Relaxed point defects in Ba2CuO2Cl (R-3m)

Each is one defect in a periodic cell, named by the atoms that it adds and removes. Nearby atoms may have rearranged, and its site needn't be the most stable one. Unless it was free, the lattice is the bulk crystal's, which may come from another functional.

One Cl vacancy (Ba16Cl7Cu8O16, charge +1), loosely relaxed in r2SCAN:
47
Lattice="-8.5628 -7.4156 0 8.5628 -7.4156 0 2.1407 -6.1797 9.4631" pbc="T T T"
Cu 0.056 -14.792 0.014
Cu -2.128 -11.122 0.001
Cu -4.247 -7.47 0.07
Cu -0.049 -7.407 0.056
O 2.202 -11.155 1.716
O 2.079 -3.749 1.738
O -2.139 -3.647 1.715
O 0.03 -14.818 1.806
O -2.136 -11.104 1.801
O 4.266 -7.409 1.787
O -4.234 -7.456 1.867
O -0.046 -7.448 1.852
Ba -4.353 -9.965 2.405
Ba 0.073 -9.958 2.393
Ba -2.148 -6.076 2.423
Ba -2.127 -13.595 2.493
Ba 2.174 -13.604 2.527
Ba 4.291 -9.875 2.515
Ba 2.118 -6.194 2.516
Ba -0.004 -2.455 2.51
Cl 2.233 -16.07 4.731
Cl 4.326 -12.42 4.737
Cl -4.241 -12.31 4.716
Cl -0.035 -12.303 4.712
Cl 2.053 -8.651 4.718
Cl 6.427 -8.652 4.724
Cl -0.033 -4.998 4.729
Ba 2.169 -18.523 6.93
Ba -0.005 -14.851 6.937
Ba 2.111 -11.116 6.917
Ba 4.297 -7.431 6.934
Ba -2.127 -11.23 7.027
Ba 6.427 -11.129 6.96
Ba 0.076 -7.342 7.047
Ba 4.22 -14.768 7.058
O 4.339 -17.273 7.592
O 4.261 -9.905 7.618
O -0.039 -9.849 7.589
O 0.02 -17.312 7.672
O -2.129 -13.66 7.742
O 2.088 -13.567 7.729
O 6.426 -13.616 7.659
O 2.207 -6.143 7.685
Cu 4.346 -17.312 9.389
Cu 4.231 -9.929 9.408
Cu -0.021 -9.836 9.387
Cu 6.417 -13.599 9.46

One Cl vacancy (Ba16Cl7Cu8O16, charge -1), relaxed in r2SCAN:
47
Lattice="-8.5628 -7.4156 0 8.5628 -7.4156 0 2.1407 -6.1797 9.4631" pbc="T T T"
Cu 2.121 -11.117 0.007
Cu 4.29 -7.407 0
Cu -2.131 -3.716 0.002
Cu 2.161 -3.713 0.002
O -0.005 -14.826 1.782
O -2.142 -11.139 1.785
O 2.126 -11.121 1.806
O -4.286 -7.421 1.778
O 0.018 -7.424 1.756
O 4.291 -7.407 1.795
O -2.135 -3.719 1.803
O 2.152 -3.712 1.797
Ba -2.134 -13.599 2.52
Ba 2.145 -13.592 2.496
Ba 4.281 -9.898 2.478
Ba -2.128 -6.229 2.536
Ba 2.136 -6.188 2.498
Ba 0.005 -2.475 2.48
Ba -4.25 -9.872 2.563
Ba -0.029 -9.867 2.566
Cl 2.065 -16.07 4.72
Cl -4.315 -12.432 4.731
Cl 0.039 -12.435 4.732
Cl 4.252 -12.288 4.713
Cl 2.223 -8.651 4.727
Cl 6.426 -8.653 4.724
Cl 0.042 -4.875 4.714
Ba 2.148 -18.531 6.948
Ba 4.319 -14.855 6.878
Ba -2.137 -11.072 6.91
Ba 2.137 -11.125 6.949
Ba 6.43 -11.122 6.931
Ba -0.023 -7.437 6.887
Ba 0.013 -14.834 6.966
Ba 4.282 -7.418 6.969
O -2.139 -13.584 7.646
O 2.164 -13.599 7.628
O -0.002 -17.316 7.662
O 4.273 -17.299 7.677
O 6.432 -13.581 7.671
O 0.014 -9.886 7.671
O 4.297 -9.896 7.671
O 2.136 -6.179 7.657
Cu -2.14 -13.589 9.447
Cu 2.169 -13.605 9.425
Cu 0.001 -17.315 9.457
Cu 10.693 -13.592 9.452

One Ba vacancy (Ba15Cl8Cu8O16, charge -2), relaxed in r2SCAN:
47
Lattice="-8.5628 -7.4156 0 8.5628 -7.4156 0 2.1407 -6.1797 9.4631" pbc="T T T"
Cu -2.122 -3.662 0
Cu 2.103 -3.688 0
Cu -2.15 -11.395 0.095
Cu -4.476 -7.276 0.111
Cu 0.185 -7.28 0.084
O 4.291 -7.411 1.738
O -0.001 -14.849 1.792
O 2.141 -11.156 1.793
O -2.128 -3.68 1.794
O 2.114 -3.697 1.797
O -2.149 -11.152 1.883
O -4.289 -7.397 1.902
O -0.007 -7.4 1.875
Ba -0.009 -9.895 2.436
Ba 4.273 -9.885 2.439
Ba -2.132 -13.626 2.542
Ba -4.283 -9.89 2.458
Ba -2.142 -6.158 2.477
Ba 2.16 -6.163 2.472
Ba 2.108 -13.602 2.572
Ba 0.003 -2.466 2.556
Cl 6.308 -8.738 4.648
Cl 2.221 -16.166 4.667
Cl -4.284 -12.367 4.673
Cl 4.274 -12.331 4.666
Cl -0.002 -12.231 4.655
Cl -2.105 -8.62 4.663
Cl 2.131 -8.625 4.651
Cl 0.008 -4.957 4.697
Ba 2.171 -18.549 6.947
Ba 4.239 -14.838 6.877
Ba -2.109 -11.109 6.903
Ba 2.122 -11.104 6.898
Ba 6.386 -11.121 6.929
Ba 0.013 -7.379 6.927
Ba 4.33 -7.414 6.904
O 6.41 -13.637 7.606
O 4.317 -17.282 7.672
O 4.249 -9.863 7.676
O 0.007 -9.829 7.677
O 2.164 -6.222 7.659
O -0.004 -17.857 7.819
O -2.546 -13.322 7.831
O 2.561 -13.326 7.808
Cu 6.427 -13.612 9.401
Cu 4.305 -17.314 9.459
Cu 2.156 -6.21 9.456

One Cu vacancy (Ba16Cl8Cu7O16, charge -1), relaxed in r2SCAN:
47
Lattice="-8.5628 -7.4156 0 8.5628 -7.4156 0 2.1407 -6.1797 9.4631" pbc="T T T"
Cu -2.145 -11.106 0.003
Cu -4.25 -7.419 0.001
Cu 0 -7.416 -0.001
Cu -2.147 -3.709 0.005
O -2.112 -11.116 1.793
O 2.111 -11.125 1.785
O -4.268 -7.443 1.792
O 0.009 -7.391 1.793
O 4.252 -7.437 1.789
O -2.171 -3.696 1.795
O 2.166 -3.711 1.787
O 0.001 -14.838 2.068
Ba -2.089 -13.639 2.48
Ba 2.087 -13.641 2.489
Ba -4.262 -9.904 2.506
Ba 0.003 -9.873 2.506
Ba 4.255 -9.9 2.512
Ba -2.15 -6.164 2.496
Ba 0.001 -2.413 2.496
Ba 2.15 -6.164 2.557
Cl 2.209 -16.095 4.748
Cl 4.275 -12.382 4.738
Cl -4.209 -12.33 4.714
Cl 0.007 -12.302 4.738
Cl 2.134 -8.71 4.721
Cl 6.353 -8.678 4.747
Cl -2.135 -8.628 4.722
Cl -0.07 -4.913 4.713
Ba -0.01 -14.845 6.905
Ba 2.14 -18.596 6.964
Ba 4.291 -14.845 6.965
Ba -2.114 -11.11 6.95
Ba 2.137 -11.136 6.956
Ba 6.403 -11.105 6.956
Ba 0.055 -7.369 6.972
Ba 4.229 -7.369 6.981
O 2.14 -6.17 7.395
O -0.025 -17.298 7.675
O 4.311 -17.314 7.669
O -2.111 -13.572 7.673
O 2.132 -13.619 7.668
O 6.41 -13.567 7.67
O 0.03 -9.885 7.679
O 4.253 -9.892 7.669
Cu 4.288 -17.302 9.459
Cu 6.391 -13.59 9.461
Cu 4.286 -9.902 9.459

One interstitial O atom (Ba16Cl8Cu8O17, charge -2), relaxed in r2SCAN:
49
Lattice="-8.5628 -7.4156 0 8.5628 -7.4156 0 2.1407 -6.1797 9.4631" pbc="T T T"
Cu 2.175 -11.056 0.041
Cu -8.508 -7.455 0.076
Cu -0.033 -7.439 0.078
Cu 4.258 -7.426 0.074
Cu -2.17 -3.608 0.077
O -2.007 -11.226 1.713
Ba -4.284 -9.894 1.705
O -4.265 -7.244 1.712
O 1.995 -3.811 1.742
O 2.151 -11.103 1.84
O 0.032 -14.867 1.87
O -0.019 -7.416 1.87
O 4.265 -7.435 1.866
O -2.149 -3.638 1.875
Ba -2.124 -13.621 2.529
Ba 2.16 -13.587 2.546
Ba -0.011 -9.899 2.537
Ba -2.146 -6.127 2.535
Ba 4.263 -9.883 2.604
Ba 2.127 -6.193 2.588
Ba 0.026 -2.486 2.617
Cl -4.211 -12.401 4.633
Cl 2.168 -16.035 4.723
Cl -0.051 -12.396 4.685
Cl -2.106 -8.51 4.685
Cl 4.269 -12.338 4.762
Cl 2.113 -8.663 4.794
Cl 6.407 -8.684 4.787
Cl -0.002 -4.945 4.773
Ba -2.148 -10.929 6.818
Ba -6.198 -11.225 6.863
Ba 1.912 -11.232 6.939
Ba 4.241 -14.747 6.96
Ba 0.031 -7.313 7.018
Ba -0.179 -14.998 7.211
Ba 6.409 -10.949 7.233
Ba 4.482 -7.563 7.232
O 0.305 -17.555 7.579
O -2.116 -13.25 7.58
O 3.962 -10.112 7.612
O 4.321 -17.181 7.712
O -0.054 -9.759 7.745
O 2.056 -13.677 7.756
O 6.404 -13.565 7.751
O 2.246 -6.24 7.753
O -2.125 -16.105 8.676
Cu 0.279 -17.513 9.378
Cu -2.118 -13.252 9.38
Cu 3.979 -10.094 9.412

One interstitial Cl atom (Ba16Cl9Cu8O16, charge -1), loosely relaxed in r2SCAN:
49
Lattice="-8.5628 -7.4156 0 8.5628 -7.4156 0 2.1407 -6.1797 9.4631" pbc="T T T"
Cu -2.142 -11.348 0.027
Cu 2.116 -11.097 0.003
Cu 4.307 -7.476 0.005
Cu -4.47 -7.275 0.009
Cu -2.129 -3.705 0.004
Cu -0.018 -0.049 0.006
Cl -2.138 -8.642 0.461
O -0.017 -14.912 1.798
O -2.142 -11.339 1.844
O 2.098 -11.077 1.794
O 4.307 -7.498 1.797
O -4.467 -7.273 1.833
O 0.196 -7.281 1.821
O -2.133 -3.723 1.796
O 2.19 -3.654 1.79
Ba -4.23 -9.83 2.439
Ba -0.047 -9.835 2.432
Ba -2.133 -6.215 2.427
Ba 2.033 -13.547 2.543
Ba 4.271 -9.937 2.512
Ba 2.255 -6.128 2.528
Ba 0.022 -2.518 2.521
Ba -2.136 -13.697 2.566
Cl 2.131 -16.082 4.735
Cl 4.3 -12.357 4.727
Cl 2.157 -8.658 4.714
Cl -2.137 -8.635 4.701
Cl -0.006 -4.954 4.727
Cl -4.252 -12.32 4.76
Cl -0.028 -12.321 4.772
Cl 6.427 -8.716 4.769
Ba 4.284 -14.819 6.939
Ba 0.009 -7.425 6.928
Ba 2.134 -18.554 6.97
Ba 0.001 -14.828 6.955
Ba 6.435 -11.154 6.985
Ba -2.153 -11.101 6.97
Ba 2.161 -11.108 6.952
Ba 4.283 -7.402 6.962
O 2.195 -13.554 7.648
O 0.001 -17.362 7.674
O 4.263 -17.283 7.673
O 6.443 -13.633 7.672
O -2.189 -13.547 7.664
O 0.011 -9.882 7.675
O 4.304 -9.875 7.67
O 2.128 -6.199 7.672
Cu 2.336 -13.466 9.462
Cu 4.309 -9.861 9.462

One interstitial Ba atom (Ba17Cl8Cu8O16, charge +2), loosely relaxed in r2SCAN:
49
Lattice="-8.5628 -7.4156 0 8.5628 -7.4156 0 2.1407 -6.1797 9.4631" pbc="T T T"
Cu 2.122 -11.139 0.001
Cu 0.317 -7.215 0.004
Cu -2.154 -3.771 0.049
Cu 0.039 -14.772 0.082
Ba -2.084 -8.623 0.146
Cu 2.162 -3.765 0.074
O -2.086 -10.989 1.708
O -4.128 -7.502 1.73
O 2.123 -11.146 1.795
O -0.095 -7.436 1.76
O 4.251 -7.364 1.782
O -2.159 -3.745 1.841
O 0.018 -14.791 1.881
O 2.169 -3.76 1.869
Ba 4.264 -9.861 2.446
Ba -0.001 -2.481 2.441
Ba -2.16 -13.571 2.476
Ba 2.204 -13.605 2.493
Ba 2.131 -6.204 2.615
Ba -4.327 -9.994 2.693
Ba 0.133 -9.906 2.71
Ba -2.14 -6.069 2.8
Cl 6.294 -8.714 4.621
Cl 2.241 -16.113 4.674
Cl 0.004 -12.27 4.679
Cl -4.248 -12.416 4.79
Cl 4.203 -12.338 4.782
Cl -2.133 -8.669 4.802
Cl 2.168 -8.65 4.819
Cl 0.037 -4.878 4.803
Ba -0.03 -14.857 6.295
Ba 2.156 -18.538 6.981
Ba 4.263 -14.834 6.982
Ba -2.126 -11.138 6.99
Ba 2.122 -11.133 7.009
Ba 6.395 -11.093 6.96
Ba 4.272 -7.446 7.006
Ba 0.004 -7.399 7.065
O 4.293 -17.306 7.674
O 0 -17.108 7.674
O -1.982 -13.717 7.691
O 1.96 -13.707 7.738
O 6.382 -13.556 7.661
O -0.007 -9.904 7.723
O 4.263 -9.909 7.746
O 2.174 -6.153 7.756
Cu 0.018 -17.607 9.413
Cu -2.399 -13.476 9.439
Cu 6.362 -13.523 9.452

One interstitial Cu atom (Ba16Cl8Cu9O16, charge +1), loosely relaxed in r2SCAN:
49
Lattice="-8.5628 -7.4156 0 8.5628 -7.4156 0 2.1407 -6.1797 9.4631" pbc="T T T"
Cu 0.027 -14.78 -0.001
Cu 4.265 -7.349 0.009
Cu 2.111 -3.739 0.001
Cu -2.14 -8.67 1.074
O -2.126 -10.746 1.731
O -3.909 -7.661 1.725
O -0.341 -7.636 1.734
O 0.028 -14.732 1.794
O 2.225 -11.208 1.793
O 4.261 -7.314 1.803
O 2.06 -3.793 1.796
O -2.143 -3.668 1.786
Ba 2.289 -13.681 2.391
Ba -2.133 -13.47 2.405
Ba 2.004 -6.263 2.407
Ba 4.301 -9.824 2.486
Ba -0.02 -2.411 2.487
Ba -4.416 -10.02 2.683
Ba 0.153 -9.998 2.685
Ba -2.136 -6.043 2.711
Cl 2.148 -16.026 4.718
Cl -4.298 -12.459 4.713
Cl 0.027 -12.429 4.687
Cl 4.207 -12.339 4.735
Cl 6.4 -8.594 4.66
Cl 0.075 -4.924 4.74
Cl -2.134 -8.666 4.768
Cl 2.164 -8.603 4.751
Ba -0.007 -14.832 6.822
Ba 6.418 -11.097 6.923
Ba 2.156 -18.536 6.952
Ba 4.288 -14.828 6.979
Ba -2.135 -11.134 6.955
Ba 2.135 -11.127 6.969
Ba 0.001 -7.406 6.991
Ba 4.286 -7.422 6.955
O 0.008 -17.295 7.623
O -2.134 -13.607 7.626
O 2.126 -13.605 7.632
O 4.292 -17.305 7.673
O 6.421 -13.558 7.684
O -0.005 -9.893 7.663
O 4.282 -9.889 7.675
O 2.157 -6.169 7.678
Cu 0.018 -17.082 9.396
Cu -1.937 -13.737 9.395
Cu 1.935 -13.729 9.4
Cu 4.319 -17.338 9.462
Cu -0.008 -9.887 9.453

O in place of one Cl atom (Ba16Cl7Cu8O17, charge -1), loosely relaxed in r2SCAN:
48
Lattice="-8.5628 -7.4156 0 8.5628 -7.4156 0 2.1407 -6.1797 9.4631" pbc="T T T"
Cu 2.065 -11.07 0.005
Cu -2.142 -3.801 0.001
Cu -2.164 -11.107 0.073
Cu 2.253 -3.652 0.083
O -0.04 -14.868 1.715
O 4.305 -7.446 1.722
O 2.025 -11.062 1.806
O -4.285 -7.379 1.795
O 0.031 -7.413 1.783
O -2.138 -3.837 1.802
O -2.15 -11.13 1.865
O 2.27 -3.641 1.877
Ba 2.089 -13.571 2.392
Ba 4.272 -9.939 2.409
Ba 2.186 -6.163 2.439
Ba 0.005 -2.512 2.43
Ba -2.14 -13.625 2.478
Ba -2.121 -6.333 2.711
Ba -4.123 -9.761 2.79
Ba -0.142 -9.789 2.788
Cl 2.022 -16.05 4.719
Cl -4.318 -12.431 4.724
Cl 0.067 -12.448 4.736
Cl 4.231 -12.293 4.701
O -2.102 -8.697 4.716
Cl 2.283 -8.67 4.722
Cl 6.428 -8.652 4.719
Cl 0.044 -4.874 4.702
Ba -0.149 -7.543 6.636
Ba 4.405 -14.918 6.691
Ba -2.147 -10.959 6.705
Ba 2.099 -18.565 7.004
Ba 0.014 -14.781 7.034
Ba 2.202 -11.148 7.046
Ba 6.436 -11.102 6.963
Ba 4.287 -7.374 7.016
O 2.263 -13.658 7.646
O 6.433 -13.598 7.593
O 2.021 -6.251 7.587
O -0.016 -17.274 7.736
O 4.257 -17.305 7.667
O -2.132 -13.464 7.655
O 0.017 -9.924 7.663
O 4.333 -9.855 7.748
Cu 2.223 -13.65 9.447
Cu 6.447 -13.616 9.387
Cu 2.038 -6.241 9.381
Cu -2.123 -13.497 9.458

Cl in place of one O atom (Ba16Cl9Cu8O15, charge +1), loosely relaxed in r2SCAN:
48
Lattice="-8.5628 -7.4156 0 8.5628 -7.4156 0 2.1407 -6.1797 9.4631" pbc="T T T"
Cu -2.167 -11.093 0
Cu -4.33 -7.382 0
Cu 2.119 -3.72 0.003
Cl 0.022 -14.822 1.781
O -2.21 -11.063 1.793
O 2.204 -11.075 1.79
O 0.006 -7.467 1.774
O -4.312 -7.365 1.795
O 4.298 -7.376 1.789
O -2.124 -3.79 1.792
O 2.12 -3.784 1.798
Ba 0.001 -9.919 2.49
Ba -4.362 -9.832 2.472
Ba 4.356 -9.843 2.48
Ba -2.115 -6.263 2.487
Ba 2.116 -6.256 2.51
Ba -2.411 -13.382 2.709
Ba -0.004 -2.817 2.708
Ba 2.425 -13.373 2.751
Cl 2.114 -16.029 4.718
Cl -0.01 -12.364 4.73
Cl -2.185 -8.694 4.707
Cl 2.154 -8.722 4.698
Cl 6.478 -8.638 4.71
Cl -4.401 -12.259 4.764
Cl 4.452 -12.277 4.814
Cl -0.034 -5.071 4.79
Ba 2.127 -18.479 6.919
Ba -0.036 -7.481 6.881
Ba 4.313 -7.448 6.855
Ba -0.005 -14.799 6.975
Ba 4.301 -14.829 6.975
Ba -2.158 -11.126 6.974
Ba 2.152 -11.117 6.97
Ba 6.442 -11.122 7.034
O 2.136 -6.188 7.421
O 0.01 -17.271 7.674
O 4.269 -17.301 7.67
O -2.176 -13.597 7.672
O 2.162 -13.587 7.656
O 6.455 -13.613 7.671
O -0.001 -9.913 7.672
O 4.287 -9.868 7.678
Cu 2.152 -6.186 9.175
Cu 2.161 -13.612 9.446
Cu 4.302 -17.297 9.459
Cu 6.46 -13.583 9.457
Cu 0.024 -9.929 9.46

Ba in place of one Cu atom (Ba17Cl8Cu7O16, charge +1), relaxed in r2SCAN:
48
Lattice="-8.5628 -7.4156 0 8.5628 -7.4156 0 2.1407 -6.1797 9.4631" pbc="T T T"
Cu 4.292 -7.463 0.043
Cu -4.329 -7.416 0.018
Cu 2.05 -11.171 0.072
O -2.14 -11.175 1.741
O 4.283 -7.45 1.834
O -0.051 -7.435 1.784
O -4.46 -7.336 1.804
O -2.154 -3.699 1.788
O 2.122 -3.662 1.771
O 2.077 -11.253 1.859
O 0.153 -14.744 2.006
Ba -4.272 -9.876 2.437
Ba 2.114 -6.174 2.436
Ba -2.103 -13.636 2.533
Ba -0.055 -9.906 2.516
Ba 4.254 -9.928 2.492
Ba -2.19 -6.176 2.475
Ba -0.021 -2.43 2.513
Ba 2.196 -13.517 3.113
Cl -4.247 -12.302 4.611
Cl 2.047 -8.755 4.641
Cl -0.113 -4.975 4.634
Cl 6.494 -8.755 4.705
Cl -2.217 -8.649 4.734
Cl 2.174 -16.105 4.782
Cl -0.133 -12.305 4.861
Cl 4.413 -12.312 4.887
Ba 4.272 -7.522 6.538
Ba 2.027 -18.552 6.614
Ba 0.014 -7.41 6.907
Ba -0.085 -14.833 7.024
Ba -2.187 -11.104 6.966
Ba 2.108 -11.129 7.026
Ba 4.27 -14.913 7.075
Ba 6.402 -11.155 7.052
O 2.212 -6.191 7.391
O 0.026 -17.333 7.625
O 4.125 -17.487 7.749
O -2.342 -13.611 7.693
O 2.105 -13.641 7.665
O 6.421 -13.647 7.717
O -0.04 -9.876 7.672
O 4.251 -9.823 7.653
Cu 0.054 -17.364 9.417
Ba -5.182 -12.933 9.384
Cu 4.247 -9.788 9.443
Cu 2.091 -13.636 9.46
Cu -0.029 -9.874 9.462

Cu in place of one Ba atom (Ba15Cl8Cu9O16, charge -1), loosely relaxed in r2SCAN:
48
Lattice="-8.5628 -7.4156 0 8.5628 -7.4156 0 2.1407 -6.1797 9.4631" pbc="T T T"
Cu -4.157 -7.375 0
Cu -0.167 -7.354 0.002
Cu -2.148 -11.394 0.101
O -0.004 -14.852 1.717
O 2.119 -11.128 1.725
O 4.27 -7.406 1.722
O -2.17 -3.69 1.734
O -4.309 -7.381 1.788
O -0.02 -7.36 1.791
O 2.128 -3.691 1.794
O -2.137 -11.112 1.885
Ba -0.005 -9.862 2.448
Ba 4.252 -9.882 2.445
Ba -2.123 -13.616 2.501
Ba 2.098 -13.582 2.491
Ba -4.272 -9.87 2.484
Ba 2.133 -6.166 2.483
Ba -2.166 -6.134 2.501
Ba -0.033 -2.459 2.509
Cl 2.189 -16.119 4.633
Cl 0.011 -12.202 4.622
Cl 6.324 -8.726 4.631
Cl -4.23 -12.384 4.692
Cl 4.195 -12.34 4.701
Cl -2.16 -8.569 4.728
Cl 2.152 -8.59 4.722
Cl -0.015 -4.946 4.68
Ba 2.167 -18.533 6.878
Ba 4.047 -14.811 6.946
Ba -2.097 -11.069 6.869
Ba 6.376 -11.099 6.911
Ba 2.084 -11.049 6.912
Ba 4.491 -7.396 6.956
Ba -0.012 -7.266 6.974
O 4.328 -17.266 7.603
O 6.246 -13.618 7.596
O -0.014 -9.746 7.607
O 2.293 -6.216 7.591
Cu -0.009 -13.653 7.743
O -1.851 -13.564 7.663
O 1.835 -13.549 7.663
O 4.228 -9.844 7.671
O -0.006 -17.941 7.839
Cu 4.305 -17.295 9.394
Cu -6.339 -13.626 9.386
Cu 6.319 -13.602 9.39
Cu -0.027 -9.821 9.403
Cu 4.245 -9.863 9.462
